Relaxed structures from a DFT study of these cases:
- the reaction [C2H3O2]H* + Ru(EtCp)2 → [C2H3O2]Ru(EtCp)* + EtCpH (Ru(EtCp)2 = bis(ethylcyclopentadienyl)ruthenium) at a full inhibitor layer of acetic acid (bound by AcOH + OH* → C2H3O2* + H2O; 3.9 per nm²), less one molecule per cell, on amorphous Ta2O5 with 4.7 OH per nm²
- bis(ethylcyclopentadienyl)ruthenium adsorbed on a full inhibitor layer of acetic acid (bound by AcOH + OH* → C2H3O2* + H2O; 3.9 per nm²), less one molecule per cell, on amorphous Ta2O5 with 4.7 OH per nm²
- the reaction O-H* + Ru(EtCp)2 → O-Ru(EtCp)* + EtCpH (Ru(EtCp)2 = bis(ethylcyclopentadienyl)ruthenium) at a full inhibitor layer of acetic acid (bound by AcOH + OH* → C2H3O2* + H2O; 3.9 per nm²), less one molecule per cell, on amorphous Ta2O5 with 4.7 OH per nm²
- the reaction [C2H3O2]H* + Ru(EtCp)2 → [C2H3O2]Ru(EtCp)* + EtCpH (Ru(EtCp)2 = bis(ethylcyclopentadienyl)ruthenium) at a full inhibitor layer of acetic acid (bound by AcOH + OH* → C2H3O2* + H2O; 3.9 per nm²) on amorphous Ta2O5 with 4.7 OH per nm²
- bis(ethylcyclopentadienyl)ruthenium adsorbed on a full inhibitor layer of acetic acid (bound by AcOH + OH* → C2H3O2* + H2O; 3.9 per nm²) on amorphous Ta2O5 with 4.7 OH per nm²

They can include metastable forms and reference structures, such as a clean host or a free molecule. Learned potentials proposed many of the starting structures, and made any amorphous part.

A slab (C22H38O70RuTa24), relaxed in r2SCAN+rVV10 with the first 49 atoms held:
155
Lattice="11.1278 0 0 -0.443 11.4116 0 0 0 30" pbc="T T F"
H 3.724 9.519 6
H 2.882 7.387 6.176
O 2.842 9.295 6.318
O 2.924 6.495 6.567
H 0.595 9.244 6.573
H 1.854 0.684 7.546
O 0.745 9.534 7.479
H 6.773 5.905 7.679
O 9.882 7.999 7.74
O 7.698 6.181 7.752
O 4.599 10.291 7.785
O 2.536 0.328 8.125
O 4.84 5.154 8.054
Ta 2.679 9.712 8.248
Ta 3.183 6.081 8.387
O 7.596 0.341 8.471
O 9.711 10.951 8.577
H 5.228 4.593 8.747
O 1.61 5.16 8.701
O 10.525 2.332 8.774
O 10.202 5.142 8.752
Ta 9.133 6.652 8.841
O 3.209 7.957 8.753
Ta 5.841 0.005 9.033
O 1.934 2.64 8.963
Ta 10.502 9.309 9.037
O 4.866 1.625 9.154
Ta 9.224 1.087 9.33
Ta 0.371 3.85 9.551
O 7.918 2.576 9.663
O 1.227 9.525 9.707
Ta 3.028 1.444 9.814
O 8.508 8.423 9.819
O 3.427 10.754 9.916
O -0.254 7.551 10.129
O 3.652 5.793 10.381
O 8.093 5.995 10.474
O 5.946 4.169 10.618
O 5.814 10.594 10.649
Ta 7.89 4.029 10.814
O 9.86 3.814 10.904
O 9.649 0.663 11.041
O 5.704 8.032 10.97
O 10.435 9.963 11.014
O 1.763 1.004 11.234
O 3.557 2.826 11.165
O 1.224 3.877 11.188
Ta 7.494 7.897 11.373
O 2.809 8.551 11.393
Ta 4.331 4.608 11.558
Ta 0.79 8.429 11.563
Ta 4.365 9.521 11.578
Ta 0.24 0.003 12.215
O -0.05 2.022 12.538
O 1.284 6.79 12.481
O 7.692 9.403 12.474
O 3.786 11.18 12.483
O 7.975 3.505 12.562
Ta 1.93 2.731 12.72
O 10.225 8.067 12.73
O 1.007 9.989 12.711
O 5.382 5.48 12.916
Ta 10.023 3.574 12.97
O 2.912 4.627 12.967
O 9.915 5.419 12.974
O 7.669 6.826 13.016
O 4.824 8.996 13.373
O 3.561 2.304 13.65
O 9.73 11.096 13.7
O 1.624 0.892 13.766
O 0.751 3.929 13.815
Ta 3.502 0.389 14.051
Ta 1.775 5.861 14.068
Ta 9.632 6.971 14.094
Ta 8.219 10.158 14.167
O 6.762 11.361 14.282
Ta 6.51 5.908 14.363
O 3.009 7.192 14.522
O 9.287 3.043 14.647
O 0.132 6.584 14.93
O 8.682 8.475 14.958
O 2.903 10.075 14.969
Ta 4.151 8.647 15.144
O 6.335 4.197 15.238
O 8.331 5.669 15.193
O 4.913 0.8 15.285
O 5.629 7.177 15.323
O 2.257 5.005 15.818
Ta 8.026 3.624 15.912
H 1.457 2.448 16.035
Ta 6.5 0.162 16.109
O 5.364 9.802 16.179
O 8.046 10.689 16.157
O 7.451 1.945 16.371
H 3.182 2.628 16.388
H 1.004 8.872 16.391
C 2.176 2.831 16.765
C 1.98 4.314 16.903
H 8.272 10.082 16.866
O 3.374 8.165 17.007
O 9.847 4.033 17.051
H 0.522 7.315 17.089
H 4.246 5.881 17.289
C 0.995 8.276 17.301
H 2.025 2.336 17.722
O 5.299 0.99 17.835
H 6.544 7.146 17.77
C 2.38 7.988 17.777
O 7.894 4.374 17.912
O 1.632 4.85 17.942
C 9.172 4.467 18.025
H 0.433 8.773 18.092
C 4.795 5.858 18.218
O 6.702 11.347 18.233
C 6.001 6.534 18.476
C 6.211 0.69 18.653
H 4.39 10.072 18.812
O 2.51 7.587 18.962
H 9.661 6.171 19.138
H 10.873 4.882 19.217
C 9.805 5.089 19.214
C 4.379 5.169 19.414
H 3.472 4.592 19.501
C 6.329 6.29 19.849
Ru 4.44 7.347 19.827
C 4.311 9.571 19.765
H 6.619 2.29 19.933
C 6.235 1.27 20.026
H 9.307 4.753 20.124
H 2.154 9.453 20.12
H 6.457 9.253 20.276
H 5.224 1.328 20.426
C 5.348 5.405 20.42
H 7.199 6.666 20.369
C 5.413 9.121 20.522
H 6.886 0.7 20.685
C 3.089 9.599 20.656
H 1.581 6.394 21.209
H 3.006 10.541 21.225
H 0.713 7.91 21.35
H 3.761 3.385 21.584
C 3.461 8.43 21.553
C 4.875 8.397 21.644
H 6.159 4.018 21.783
C 5.39 4.801 21.786
C 1.292 7.176 21.913
C 4.063 4.206 22.236
H 3.272 4.956 22.208
H 5.452 7.892 22.406
H 5.737 5.549 22.507
C 2.526 7.819 22.545
H 0.644 6.747 22.68
H 3.068 7.077 23.139
H 2.202 8.599 23.249
H 4.136 3.817 23.253

A slab (C15H28O70RuTa24), relaxed in r2SCAN+rVV10 with the first 49 atoms held:
138
Lattice="11.1278 0 0 -0.443 11.4116 0 0 0 30" pbc="T T F"
H 3.724 9.519 6
H 2.882 7.387 6.176
O 2.842 9.295 6.318
O 2.924 6.495 6.567
H 0.595 9.244 6.573
H 1.854 0.684 7.546
O 0.745 9.534 7.479
H 6.773 5.905 7.679
O 9.882 7.999 7.74
O 7.698 6.181 7.752
O 4.599 10.291 7.785
O 2.536 0.328 8.125
O 4.84 5.154 8.054
Ta 2.679 9.712 8.248
Ta 3.183 6.081 8.387
O 7.596 0.341 8.471
O 9.711 10.951 8.577
H 5.228 4.593 8.747
O 1.61 5.16 8.701
O 10.525 2.332 8.774
O 10.202 5.142 8.752
Ta 9.133 6.652 8.841
O 3.209 7.957 8.753
Ta 5.841 0.005 9.033
O 1.934 2.64 8.963
Ta 10.502 9.309 9.037
O 4.866 1.625 9.154
Ta 9.224 1.087 9.33
Ta 0.371 3.85 9.551
O 7.918 2.576 9.663
O 1.227 9.525 9.707
Ta 3.028 1.444 9.814
O 8.508 8.423 9.819
O 3.427 10.754 9.916
O -0.254 7.551 10.129
O 3.652 5.793 10.381
O 8.093 5.995 10.474
O 5.946 4.169 10.618
O 5.814 10.594 10.649
Ta 7.89 4.029 10.814
O 9.86 3.814 10.904
O 9.649 0.663 11.041
O 5.704 8.032 10.97
O 10.435 9.963 11.014
O 1.763 1.004 11.234
O 3.557 2.826 11.165
O 1.224 3.877 11.188
Ta 7.494 7.897 11.373
O 2.809 8.551 11.393
Ta 4.334 4.609 11.556
Ta 0.789 8.435 11.553
Ta 4.367 9.526 11.569
Ta 0.239 0.003 12.222
O 1.25 6.752 12.414
O -0.052 2.022 12.55
O 7.702 9.402 12.476
O 3.803 11.194 12.469
O 7.98 3.501 12.563
Ta 1.93 2.732 12.722
O 10.232 8.061 12.741
O 0.999 9.984 12.718
O 5.388 5.48 12.906
Ta 10.016 3.568 12.983
O 2.912 4.628 12.959
O 9.924 5.413 12.992
O 7.67 6.828 13.015
O 4.858 9.014 13.355
O 3.564 2.324 13.657
O 9.726 11.099 13.704
O 1.64 0.892 13.762
O 0.759 3.93 13.824
Ta 3.527 0.405 14.042
Ta 1.769 5.885 14.005
Ta 9.639 6.967 14.11
Ta 8.216 10.154 14.175
O 3.006 7.237 14.345
O 6.751 11.34 14.303
Ta 6.512 5.903 14.362
O 9.281 3.04 14.668
O 0.159 6.605 14.938
O 2.927 10.083 14.924
O 8.684 8.47 14.961
Ta 4.147 8.63 15.097
O 6.331 4.17 15.193
O 8.327 5.666 15.185
O 4.921 0.807 15.291
O 5.596 7.156 15.314
H 0.886 8.999 15.708
O 2.383 5.125 15.791
Ta 7.989 3.593 15.92
Ta 6.484 0.125 16.141
H 1.345 2.796 16.151
O 5.327 9.766 16.175
O 8.034 10.676 16.173
O 7.402 1.931 16.431
H 3.072 2.485 16.438
C 2.179 2.989 16.824
C 0.878 9.052 16.793
C 2.495 4.453 16.877
O 3.107 8.07 16.852
H 8.262 10.08 16.892
H 1.088 10.091 17.065
O 9.725 4.009 17.168
H -0.093 8.768 17.193
C 1.929 8.187 17.399
H 1.978 2.607 17.822
O 7.735 4.542 17.822
O 5.185 0.78 17.859
O 2.898 4.949 17.943
C 8.999 4.593 18.029
H 6.547 6.862 17.973
O 6.623 11.198 18.233
O 1.753 7.59 18.474
C 6.019 0.346 18.699
Ru 3.788 6.751 18.669
H 10.284 6.064 18.812
C 5.883 6.892 18.824
H 5.413 9.079 19.006
C 9.582 5.314 19.184
H 5.664 4.739 19.339
C 5.267 8.075 19.375
C 5.421 5.766 19.566
H 10.17 4.613 19.78
H 8.806 5.775 19.789
C 5.821 0.494 20.167
H 3.032 3.898 20.221
H 4.77 0.656 20.395
C 4.415 7.657 20.44
H 6.389 1.366 20.5
C 4.483 6.215 20.566
H 5.767 11.035 20.692
H 4.52 3.424 21.038
H 3.77 8.299 21.025
C 3.567 3.941 21.171
C 3.785 5.389 21.596
H 2.824 5.86 21.822
H 2.998 3.396 21.926
H 4.364 5.416 22.53
